Relaxed structures from a DFT study of interstitial H at the coincidence interface of C54 TiSi2(001) with Ti-terminated TiN(111)

They can include metastable forms and reference structures, such as a clean host or a free molecule. Learned potentials proposed many of the starting structures, and made any amorphous part.

A periodic cell (HN57Si84Ti118), relaxed in r2SCAN with the first 59 atoms held:
260
Lattice="11.873 4.1324 0 2.3153 12.3972 0 -0.4881 -0.3071 22.7451" pbc="T T T"
N 1.489 0.721 18.71
N 5.993 2.881 18.668
N 3.136 3.07 18.7
N 7.623 5.269 18.695
N 4.684 5.479 18.718
N 9.222 7.666 18.739
N 3.45 8.088 18.72
N 10.833 10.036 18.676
N 7.937 10.29 18.726
N 2.166 10.709 18.737
N 12.441 12.46 18.709
N 9.554 12.662 18.678
N 6.671 12.865 18.701
N 11.152 15.067 18.676
N 10.489 5.062 18.759
N 1.853 5.725 18.753
N 12.097 7.457 18.769
N 6.315 7.886 18.763
N 5.061 10.464 18.775
Ti 6.109 4.567 19.762
Ti 10.93 11.698 19.77
Ti 0.026 -0.016 19.913
Ti 4.564 2.109 19.883
Ti 1.655 2.391 19.912
Ti 8.968 4.285 19.94
Ti 7.717 6.919 19.888
Ti 4.81 7.104 19.927
Ti 12.232 9.164 19.925
Ti 9.324 9.356 19.869
Ti 3.497 9.743 19.923
Ti 8.077 11.992 19.931
Ti 5.141 12.143 19.874
Ti 12.467 14.15 19.894
Ti 9.672 14.332 19.906
Ti 3.227 4.673 19.955
Ti 10.572 6.721 20.025
Ti 1.941 7.447 19.95
Ti 6.492 9.552 20.028
Si 1.203 1.204 22.134
Si 3.486 2.709 22.093
Si 8.522 5.519 22.101
Si 6.182 6.657 22.086
Si 1.659 9.376 22.079
Si 10.833 9.557 22.088
Si 8.543 10.79 22.101
Si 3.856 11.013 22.117
Si 8.488 13.602 22.071
Si 10.798 15.091 22.109
Si 3.765 5.577 22.229
Si 1.316 6.602 22.236
Ti 6.071 3.892 22.257
Ti 1.279 3.96 22.319
Ti 10.782 3.991 22.339
Ti 3.899 8.213 22.34
Ti 8.494 8.15 22.325
Ti 6.212 12.269 22.303
Ti 10.915 12.4 22.256
Si 10.831 6.714 22.496
Si 6.184 9.599 22.482
Ti 5.422 2.258 1.522
Ti 12.557 14.653 1.532
Si 3.079 3.671 1.626
Si 7.861 3.658 1.589
Si 5.368 5.003 1.604
Ti 7.804 6.383 1.618
Si 3.036 9.108 1.637
Ti 10.183 10.518 1.599
Si 3.065 11.897 1.624
Si 7.846 11.87 1.647
Si 12.609 11.915 1.596
Si 5.351 13.27 1.594
Si 10.114 13.261 1.578
Ti 0.709 2.228 1.718
Si 10.131 5.029 1.69
Ti 3.05 6.387 1.681
Si 5.481 7.769 1.703
Si 10.174 7.776 1.723
Si 7.806 9.117 1.713
Si 12.501 9.124 1.681
Ti 5.394 10.541 1.701
Si 5.49 3.632 3.734
Si 10.22 11.934 3.733
Si 7.732 13.278 3.722
Si 12.493 13.282 3.737
Ti 10.149 14.655 3.745
Si 0.656 0.833 3.82
Ti 3.066 2.257 3.751
Si 10.246 3.635 3.77
Si 0.722 3.653 3.795
Si 3.032 4.993 3.785
Si 7.774 4.973 3.785
Ti 5.44 6.358 3.794
Ti 10.191 6.376 3.833
Si 3.086 7.778 3.789
Si 7.843 7.753 3.81
Si 5.403 9.125 3.802
Si 10.154 9.153 3.787
Ti 3.038 10.522 3.782
Ti 7.806 10.528 3.796
Ti 12.556 10.545 3.768
Si 5.447 11.944 3.794
Ti 8.979 12.597 5.848
Si 4.324 1.614 5.864
Si 1.849 2.902 5.896
Si 6.61 2.946 5.91
Ti 4.26 4.324 5.902
Ti 9.022 4.322 5.938
Si 1.894 5.72 5.887
Si 6.679 5.696 5.948
Si 4.212 7.068 5.898
Ti 6.614 8.432 5.921
Ti 11.364 8.45 5.894
Ti 1.856 8.486 5.893
Si 9.016 9.822 5.902
Si 4.264 9.852 5.903
Si 6.573 11.193 5.894
Si 11.326 11.222 5.879
Ti 4.229 12.589 5.937
Si 11.395 13.999 5.896
Si 13.68 15.345 5.949
Si 11.438 5.7 5.963
Si 8.951 7.043 5.954
Ti 1.899 4.304 7.991
Si 4.254 5.736 8.049
Si 1.813 7.078 7.984
Si 11.324 7.106 8.043
Ti 4.25 8.458 8.008
Si 6.67 9.857 8.009
Si 11.364 9.861 7.979
Si 8.997 11.201 7.964
Ti 6.591 12.62 7.971
Si 9.052 13.95 7.976
Si 1.945 1.574 8.096
Si 4.221 2.951 8.054
Si 9.056 5.714 8.106
Si 6.559 7.061 8.094
Ti 8.986 8.458 8.091
Si 1.933 9.841 8.079
Si 4.218 11.175 8.062
Ti 11.366 12.595 8.07
Si 11.322 15.312 8.087
Ti 6.612 4.322 8.155
Ti 11.433 4.322 8.163
Si 7.848 11.94 9.936
Ti 5.578 2.258 10.047
Si 12.496 9.071 9.96
Ti 0.594 2.269 10.133
Ti 2.904 6.327 10.096
Ti 10.185 10.518 10.112
Ti 5.526 10.578 10.117
Ti 7.777 6.275 10.179
Si 5.494 7.942 10.205
Si 3.042 8.964 10.199
Ti 12.634 14.784 10.175
Si 2.952 3.528 10.315
Si 7.935 3.59 10.276
Si 10.142 7.883 10.334
Si 7.845 9.127 10.347
Si 3.329 11.847 10.342
Si 10.159 13.145 10.34
Si 5.609 13.325 10.305
Si 10.196 5.069 10.366
Si 5.177 5.24 10.352
Si 12.491 12.024 10.355
H 5.936 2.834 11.73
Ti 12.166 9.105 12.411
Ti 8.085 11.93 12.415
Ti 4.437 2.14 12.533
Ti 8.992 4.33 12.526
Ti 3.286 4.793 12.519
Ti 10.585 6.67 12.506
Ti 4.847 7.086 12.491
Ti 1.979 7.424 12.51
Ti 6.43 9.495 12.512
Ti 3.56 9.857 12.48
Ti 5.136 12.137 12.524
Ti 9.71 14.376 12.504
Ti -0.088 0.022 12.551
Ti 1.651 2.384 12.567
Ti 6.19 4.535 12.553
Ti 9.338 9.304 12.566
Ti 10.945 11.74 12.553
Ti 7.73 6.96 12.674
Ti 12.548 14.092 12.669
N 2.971 1.402 13.736
N 0.117 1.662 13.735
N 4.622 3.822 13.701
N 1.728 4.064 13.662
N 6.219 6.211 13.738
N 3.339 6.444 13.719
N 10.724 8.37 13.712
N 4.936 8.806 13.685
N 2.105 9.05 13.716
N 12.347 10.773 13.672
N 9.439 10.993 13.699
N 6.564 11.203 13.67
N 3.652 11.458 13.736
N 11.043 13.386 13.746
N 8.175 13.597 13.682
N 7.51 3.599 13.76
N 9.108 5.998 13.759
N 7.829 8.625 13.76
N 12.669 15.78 13.765
Ti 1.487 0.702 14.95
Ti 5.976 2.872 14.926
Ti 3.105 3.095 14.939
Ti 4.727 5.489 14.941
Ti 1.836 5.699 14.908
Ti 12.103 7.456 14.928
Ti 3.45 8.105 14.935
Ti 10.845 10.058 14.911
Ti 7.936 10.273 14.932
Ti 5.064 10.483 14.923
Ti 12.455 12.442 14.948
Ti 9.559 12.658 14.92
Ti 6.671 12.866 14.913
Ti 10.478 5.059 14.965
Ti 7.603 5.269 14.964
Ti 9.224 7.679 14.977
Ti 6.326 7.884 14.967
Ti 2.197 10.703 14.966
Ti 11.172 15.056 14.968
N -0.01 -0.012 16.24
N 4.482 2.143 16.198
N 1.604 2.379 16.223
N 8.992 4.338 16.231
N 6.095 4.544 16.208
N 3.212 4.766 16.208
N 10.611 6.723 16.234
N 7.722 6.944 16.237
N 4.828 7.158 16.225
N 1.959 7.373 16.214
N 12.218 9.116 16.209
N 9.331 9.33 16.219
N 6.443 9.545 16.23
N 3.574 9.763 16.23
N 10.941 11.716 16.201
N 8.051 11.938 16.203
N 5.184 12.149 16.215
N 12.566 14.117 16.228
N 9.67 14.323 16.205
Ti 2.984 1.427 17.487
Ti 0.114 1.66 17.528
Ti 7.49 3.607 17.467
Ti 4.59 3.825 17.47
Ti 1.724 4.047 17.513
Ti 9.105 5.998 17.523
Ti 6.206 6.22 17.488
Ti 3.338 6.424 17.503
Ti 10.726 8.386 17.506
Ti 7.817 8.602 17.528
Ti 4.951 8.83 17.53
Ti 2.058 9.041 17.502
Ti 12.335 10.778 17.473
Ti 9.438 10.982 17.461
Ti 6.561 11.204 17.509
Ti 3.683 11.434 17.498
Ti 11.06 13.392 17.473
Ti 8.183 13.602 17.472
Ti 12.685 15.789 17.52

A periodic cell (HN57Si84Ti118), relaxed in r2SCAN with the first 59 atoms held:
260
Lattice="11.873 4.1324 0 2.3153 12.3972 0 -0.4881 -0.3071 22.7451" pbc="T T T"
N 1.489 0.721 18.71
N 5.993 2.881 18.668
N 3.136 3.07 18.7
N 7.623 5.269 18.695
N 4.684 5.479 18.718
N 9.222 7.666 18.739
N 3.45 8.088 18.72
N 10.833 10.036 18.676
N 7.937 10.29 18.726
N 2.166 10.709 18.737
N 12.441 12.46 18.709
N 9.554 12.662 18.678
N 6.671 12.865 18.701
N 11.152 15.067 18.676
N 10.489 5.062 18.759
N 1.853 5.725 18.753
N 12.097 7.457 18.769
N 6.315 7.886 18.763
N 5.061 10.464 18.775
Ti 6.109 4.567 19.762
Ti 10.93 11.698 19.77
Ti 0.026 -0.016 19.913
Ti 4.564 2.109 19.883
Ti 1.655 2.391 19.912
Ti 8.968 4.285 19.94
Ti 7.717 6.919 19.888
Ti 4.81 7.104 19.927
Ti 12.232 9.164 19.925
Ti 9.324 9.356 19.869
Ti 3.497 9.743 19.923
Ti 8.077 11.992 19.931
Ti 5.141 12.143 19.874
Ti 12.467 14.15 19.894
Ti 9.672 14.332 19.906
Ti 3.227 4.673 19.955
Ti 10.572 6.721 20.025
Ti 1.941 7.447 19.95
Ti 6.492 9.552 20.028
Si 1.203 1.204 22.134
Si 3.486 2.709 22.093
Si 8.522 5.519 22.101
Si 6.182 6.657 22.086
Si 1.659 9.376 22.079
Si 10.833 9.557 22.088
Si 8.543 10.79 22.101
Si 3.856 11.013 22.117
Si 8.488 13.602 22.071
Si 10.798 15.091 22.109
Si 3.765 5.577 22.229
Si 1.316 6.602 22.236
Ti 6.071 3.892 22.257
Ti 1.279 3.96 22.319
Ti 10.782 3.991 22.339
Ti 3.899 8.213 22.34
Ti 8.494 8.15 22.325
Ti 6.212 12.269 22.303
Ti 10.915 12.4 22.256
Si 10.831 6.714 22.496
Si 6.184 9.599 22.482
Ti 5.42 2.249 1.524
Ti 12.555 14.643 1.531
Si 7.859 3.648 1.589
Si 3.076 3.661 1.627
Si 5.365 4.992 1.604
Ti 7.802 6.373 1.617
Si 3.033 9.097 1.638
Ti 10.18 10.509 1.599
Si 3.063 11.887 1.623
Si 7.845 11.86 1.647
Si 12.605 11.905 1.597
Si 5.349 13.26 1.595
Si 10.112 13.251 1.579
Ti 0.707 2.218 1.717
Si 10.128 5.018 1.689
Ti 3.047 6.377 1.681
Si 5.479 7.758 1.702
Si 10.171 7.767 1.723
Si 7.803 9.107 1.712
Si 12.499 9.114 1.682
Ti 5.391 10.531 1.701
Si 5.492 3.62 3.737
Si 10.22 11.922 3.736
Si 7.732 13.264 3.725
Si 12.494 13.269 3.737
Ti 10.149 14.643 3.747
Si 0.658 0.819 3.82
Ti 3.068 2.244 3.752
Si 0.724 3.64 3.795
Si 10.248 3.622 3.768
Si 3.034 4.98 3.786
Si 7.774 4.961 3.782
Ti 5.441 6.345 3.792
Ti 10.193 6.363 3.831
Si 7.843 7.74 3.807
Si 3.087 7.766 3.789
Si 5.404 9.112 3.802
Si 10.156 9.142 3.786
Ti 3.039 10.508 3.782
Ti 7.806 10.515 3.796
Ti 12.557 10.533 3.769
Si 5.448 11.931 3.794
Si 4.324 1.595 5.869
Si 1.848 2.881 5.896
Si 6.609 2.921 5.915
Ti 4.259 4.303 5.906
Ti 9.021 4.297 5.931
Si 1.894 5.699 5.888
Si 6.677 5.673 5.944
Si 4.211 7.047 5.898
Si 8.951 7.024 5.947
Ti 6.614 8.412 5.919
Ti 11.364 8.429 5.893
Ti 1.856 8.464 5.894
Si 4.263 9.831 5.905
Si 9.014 9.802 5.902
Si 6.572 11.171 5.895
Si 11.324 11.2 5.88
Ti 4.227 12.568 5.939
Ti 8.976 12.578 5.855
Si 11.393 13.975 5.897
Si 13.678 15.322 5.949
Si 11.436 5.68 5.962
Ti 1.901 4.281 7.991
Si 1.814 7.053 7.987
Si 11.324 7.085 8.043
Ti 4.252 8.432 8.012
Si 6.668 9.832 8.012
Si 11.361 9.837 7.979
Si 8.992 11.177 7.967
Ti 6.587 12.595 7.971
Si 9.04 13.924 7.997
Si 1.946 1.552 8.097
Si 4.228 2.926 8.062
Si 4.262 5.716 8.052
Si 9.065 5.687 8.084
Si 6.556 7.037 8.082
Ti 8.982 8.432 8.088
Si 1.937 9.813 8.082
Si 4.217 11.151 8.065
Ti 11.364 12.568 8.07
Si 11.333 15.286 8.081
Ti 6.616 4.297 8.151
Ti 11.434 4.298 8.164
Si 7.842 11.925 9.94
Si 12.493 9.044 9.957
Ti 0.595 2.239 10.134
Ti 5.578 2.249 10.094
Ti 7.789 6.235 10.137
Ti 2.903 6.297 10.097
Ti 5.519 10.55 10.121
Ti 10.176 10.491 10.113
Si 5.5 7.901 10.209
Si 3.057 8.927 10.214
Ti 12.627 14.732 10.175
Si 2.937 3.501 10.324
Si 7.913 3.469 10.267
Si 5.115 5.071 10.342
Si 10.138 7.858 10.328
Si 3.314 11.806 10.344
Si 12.49 11.973 10.341
Si 10.148 13.116 10.339
Si 5.608 13.305 10.299
Si 10.203 5.029 10.356
Si 7.839 9.064 10.361
H 7.623 5.401 11.755
Ti 12.171 9.116 12.409
Ti 8.091 11.948 12.411
Ti 4.448 2.154 12.52
Ti 8.988 4.323 12.516
Ti 3.287 4.791 12.518
Ti 10.589 6.669 12.507
Ti 4.827 7.1 12.497
Ti 1.979 7.432 12.505
Ti 6.429 9.509 12.521
Ti 3.556 9.865 12.483
Ti 10.949 11.746 12.548
Ti 5.131 12.142 12.523
Ti 9.694 14.377 12.494
Ti -0.089 0.025 12.553
Ti 1.646 2.39 12.569
Ti 6.171 4.511 12.56
Ti 9.341 9.309 12.568
Ti 7.724 6.984 12.677
Ti 12.55 14.102 12.681
N 2.985 1.414 13.724
N 0.116 1.665 13.736
N 4.612 3.821 13.709
N 1.726 4.069 13.664
N 6.211 6.207 13.726
N 3.333 6.445 13.72
N 10.724 8.373 13.709
N 4.935 8.812 13.687
N 2.103 9.055 13.721
N 12.347 10.779 13.674
N 9.44 11 13.696
N 6.566 11.212 13.668
N 3.652 11.463 13.739
N 11.037 13.396 13.742
N 8.172 13.605 13.678
N 7.508 3.597 13.759
N 9.105 6.001 13.755
N 7.829 8.654 13.767
N 12.67 15.785 13.769
Ti 5.975 2.873 14.915
Ti 3.104 3.098 14.941
Ti 4.727 5.495 14.945
Ti 1.837 5.704 14.908
Ti 12.099 7.46 14.929
Ti 3.448 8.111 14.937
Ti 10.844 10.062 14.909
Ti 7.936 10.282 14.932
Ti 5.064 10.487 14.926
Ti 12.454 12.444 14.95
Ti 9.559 12.667 14.915
Ti 6.671 12.873 14.909
Ti 1.488 0.709 14.95
Ti 10.479 5.064 14.967
Ti 7.599 5.276 14.97
Ti 9.22 7.685 14.973
Ti 6.327 7.885 14.964
Ti 2.198 10.708 14.97
Ti 11.169 15.058 14.969
N -0.01 -0.009 16.239
N 4.482 2.146 16.198
N 1.603 2.382 16.224
N 8.99 4.34 16.231
N 6.094 4.546 16.208
N 3.211 4.769 16.209
N 10.609 6.726 16.233
N 7.721 6.947 16.236
N 4.828 7.161 16.225
N 1.958 7.375 16.215
N 12.217 9.119 16.209
N 9.331 9.333 16.218
N 6.443 9.549 16.229
N 3.575 9.765 16.232
N 10.94 11.719 16.201
N 8.051 11.942 16.205
N 5.184 12.152 16.215
N 12.565 14.12 16.229
N 9.67 14.326 16.205
Ti 2.983 1.428 17.488
Ti 0.114 1.661 17.528
Ti 7.489 3.608 17.466
Ti 4.59 3.826 17.469
Ti 1.723 4.048 17.513
Ti 9.104 5.999 17.522
Ti 6.206 6.222 17.489
Ti 3.338 6.425 17.503
Ti 10.726 8.387 17.506
Ti 7.816 8.604 17.526
Ti 4.95 8.83 17.53
Ti 2.057 9.043 17.502
Ti 12.334 10.779 17.473
Ti 9.439 10.983 17.462
Ti 6.561 11.206 17.511
Ti 3.684 11.436 17.497
Ti 11.06 13.392 17.474
Ti 8.183 13.603 17.471
Ti 12.684 15.791 17.52

A periodic cell (HN57Si84Ti118), relaxed in r2SCAN with the first 59 atoms held:
260
Lattice="11.873 4.1324 0 2.3153 12.3972 0 -0.4881 -0.3071 22.7451" pbc="T T T"
N 1.489 0.721 18.71
N 5.993 2.881 18.668
N 3.136 3.07 18.7
N 7.623 5.269 18.695
N 4.684 5.479 18.718
N 9.222 7.666 18.739
N 3.45 8.088 18.72
N 10.833 10.036 18.676
N 7.937 10.29 18.726
N 2.166 10.709 18.737
N 12.441 12.46 18.709
N 9.554 12.662 18.678
N 6.671 12.865 18.701
N 11.152 15.067 18.676
N 10.489 5.062 18.759
N 1.853 5.725 18.753
N 12.097 7.457 18.769
N 6.315 7.886 18.763
N 5.061 10.464 18.775
Ti 6.109 4.567 19.762
Ti 10.93 11.698 19.77
Ti 0.026 -0.016 19.913
Ti 4.564 2.109 19.883
Ti 1.655 2.391 19.912
Ti 8.968 4.285 19.94
Ti 7.717 6.919 19.888
Ti 4.81 7.104 19.927
Ti 12.232 9.164 19.925
Ti 9.324 9.356 19.869
Ti 3.497 9.743 19.923
Ti 8.077 11.992 19.931
Ti 5.141 12.143 19.874
Ti 12.467 14.15 19.894
Ti 9.672 14.332 19.906
Ti 3.227 4.673 19.955
Ti 10.572 6.721 20.025
Ti 1.941 7.447 19.95
Ti 6.492 9.552 20.028
Si 1.203 1.204 22.134
Si 3.486 2.709 22.093
Si 8.522 5.519 22.101
Si 6.182 6.657 22.086
Si 1.659 9.376 22.079
Si 10.833 9.557 22.088
Si 8.543 10.79 22.101
Si 3.856 11.013 22.117
Si 8.488 13.602 22.071
Si 10.798 15.091 22.109
Si 3.765 5.577 22.229
Si 1.316 6.602 22.236
Ti 6.071 3.892 22.257
Ti 1.279 3.96 22.319
Ti 10.782 3.991 22.339
Ti 3.899 8.213 22.34
Ti 8.494 8.15 22.325
Ti 6.212 12.269 22.303
Ti 10.915 12.4 22.256
Si 10.831 6.714 22.496
Si 6.184 9.599 22.482
Ti 5.422 2.261 1.523
Ti 12.557 14.656 1.533
Si 3.079 3.674 1.627
Si 7.86 3.661 1.59
Si 5.368 5.005 1.604
Ti 7.804 6.386 1.618
Si 3.035 9.11 1.638
Ti 10.182 10.522 1.599
Si 3.064 11.899 1.625
Si 7.846 11.873 1.647
Si 12.608 11.918 1.598
Si 5.351 13.273 1.594
Si 10.114 13.264 1.578
Ti 0.709 2.231 1.718
Si 10.129 5.031 1.69
Ti 3.05 6.39 1.682
Si 5.481 7.771 1.704
Si 10.173 7.779 1.722
Si 7.806 9.12 1.713
Si 12.501 9.128 1.68
Ti 5.393 10.544 1.701
Si 5.487 3.637 3.736
Si 10.214 11.939 3.733
Si 7.726 13.282 3.723
Si 12.487 13.286 3.74
Ti 10.144 14.659 3.746
Si 0.652 0.836 3.821
Ti 3.063 2.26 3.751
Si 10.243 3.64 3.772
Si 0.719 3.656 3.792
Si 3.029 4.997 3.787
Si 7.77 4.976 3.784
Ti 5.435 6.362 3.795
Ti 10.186 6.38 3.831
Si 3.08 7.782 3.793
Si 7.837 7.757 3.81
Si 5.398 9.127 3.802
Si 10.149 9.158 3.783
Ti 3.032 10.525 3.783
Ti 7.799 10.532 3.796
Ti 12.551 10.548 3.77
Si 5.441 11.948 3.794
Si 4.319 1.622 5.867
Si 1.845 2.909 5.894
Si 6.606 2.95 5.913
Ti 4.257 4.329 5.906
Ti 9.018 4.329 5.939
Si 1.891 5.725 5.889
Si 6.675 5.698 5.945
Si 4.206 7.071 5.9
Ti 6.609 8.438 5.923
Ti 1.853 8.495 5.9
Ti 11.36 8.459 5.886
Si 9.011 9.825 5.898
Si 4.26 9.858 5.901
Si 6.569 11.2 5.895
Si 11.323 11.236 5.878
Ti 4.225 12.595 5.94
Ti 8.973 12.608 5.851
Si 11.39 14.011 5.9
Si 11.433 5.708 5.959
Si 8.947 7.049 5.952
Si 13.673 15.346 5.957
Ti 1.895 4.307 7.992
Si 1.812 7.082 7.993
Si 11.309 7.119 8.024
Ti 4.251 8.463 8.01
Si 6.659 9.865 8.013
Si 11.351 9.873 7.968
Si 8.997 11.205 7.952
Ti 6.587 12.625 7.97
Si 9.036 13.956 7.992
Si 1.946 1.593 8.09
Si 4.231 2.955 8.069
Si 4.258 5.739 8.053
Si 9.049 5.721 8.109
Si 6.555 7.058 8.089
Ti 8.976 8.465 8.09
Si 1.936 9.85 8.103
Si 4.192 11.171 8.063
Ti 11.364 12.607 8.073
Si 11.301 15.328 8.092
Ti 6.61 4.329 8.152
Ti 11.429 4.336 8.159
Si 12.474 9.102 9.944
Si 7.863 11.931 9.921
Ti 0.568 2.334 10.12
Ti 5.592 2.289 10.095
Ti 2.897 6.302 10.097
Ti 10.176 10.527 10.108
Ti 5.499 10.574 10.126
Ti 7.769 6.283 10.18
Si 5.523 7.924 10.199
Si 3.116 8.895 10.227
Ti 12.594 14.774 10.177
Si 2.947 3.524 10.315
Si 7.874 3.598 10.323
Si 10.128 7.902 10.341
Si 3.493 12.152 10.295
Si 10.163 13.15 10.34
Si 5.729 13.31 10.34
Si 10.19 5.069 10.358
Si 5.148 5.158 10.355
Si 7.841 9.144 10.35
Si 12.494 12.007 10.351
H 1.984 10.755 11.639
Ti 12.168 9.103 12.402
Ti 8.081 11.939 12.403
Ti -0.081 0.019 12.527
Ti 4.454 2.145 12.526
Ti 8.992 4.336 12.532
Ti 6.197 4.514 12.546
Ti 3.293 4.783 12.515
Ti 10.587 6.671 12.502
Ti 4.845 7.085 12.481
Ti 1.984 7.411 12.515
Ti 6.428 9.496 12.517
Ti 3.561 9.839 12.506
Ti 5.143 12.136 12.543
Ti 9.697 14.381 12.493
Ti 1.647 2.372 12.553
Ti 9.337 9.307 12.568
Ti 10.946 11.741 12.554
Ti 7.731 6.961 12.671
Ti 12.547 14.088 12.698
N 2.987 1.411 13.729
N 0.118 1.663 13.731
N 4.625 3.82 13.699
N 1.73 4.059 13.655
N 6.22 6.201 13.728
N 3.342 6.436 13.718
N 10.725 8.371 13.709
N 4.939 8.799 13.693
N 2.112 9.043 13.722
N 12.347 10.772 13.671
N 9.437 10.996 13.696
N 6.567 11.2 13.674
N 3.657 11.454 13.739
N 8.175 13.598 13.678
N 7.514 3.595 13.76
N 9.11 6 13.758
N 7.83 8.625 13.76
N 11.019 13.383 13.75
N 12.673 15.783 13.771
Ti 1.489 0.702 14.947
Ti 5.979 2.873 14.916
Ti 3.106 3.093 14.937
Ti 4.732 5.487 14.936
Ti 1.836 5.697 14.906
Ti 12.103 7.456 14.922
Ti 3.45 8.098 14.942
Ti 10.847 10.058 14.91
Ti 7.936 10.272 14.932
Ti 5.069 10.481 14.931
Ti 12.458 12.443 14.949
Ti 9.553 12.66 14.915
Ti 6.675 12.868 14.913
Ti 10.478 5.059 14.964
Ti 7.603 5.269 14.965
Ti 9.225 7.679 14.975
Ti 6.327 7.88 14.965
Ti 2.201 10.703 14.979
Ti 11.17 15.051 14.972
N -0.008 -0.011 16.239
N 4.483 2.143 16.197
N 1.605 2.378 16.22
N 8.993 4.337 16.23
N 6.096 4.544 16.208
N 3.213 4.764 16.206
N 10.612 6.723 16.232
N 7.723 6.944 16.237
N 4.83 7.155 16.225
N 1.959 7.369 16.215
N 12.219 9.114 16.207
N 9.331 9.33 16.219
N 6.444 9.543 16.231
N 3.576 9.76 16.233
N 10.94 11.716 16.201
N 8.05 11.936 16.206
N 5.184 12.149 16.215
N 12.567 14.116 16.231
N 9.67 14.323 16.206
Ti 2.984 1.427 17.487
Ti 0.115 1.66 17.526
Ti 7.49 3.607 17.466
Ti 4.591 3.824 17.469
Ti 1.724 4.046 17.512
Ti 9.105 5.998 17.521
Ti 6.206 6.22 17.488
Ti 3.338 6.422 17.503
Ti 10.727 8.386 17.505
Ti 7.817 8.602 17.527
Ti 4.951 8.829 17.53
Ti 2.058 9.04 17.503
Ti 12.335 10.777 17.472
Ti 9.438 10.981 17.462
Ti 6.561 11.204 17.51
Ti 3.684 11.435 17.499
Ti 11.061 13.39 17.473
Ti 8.184 13.602 17.471
Ti 12.685 15.79 17.52
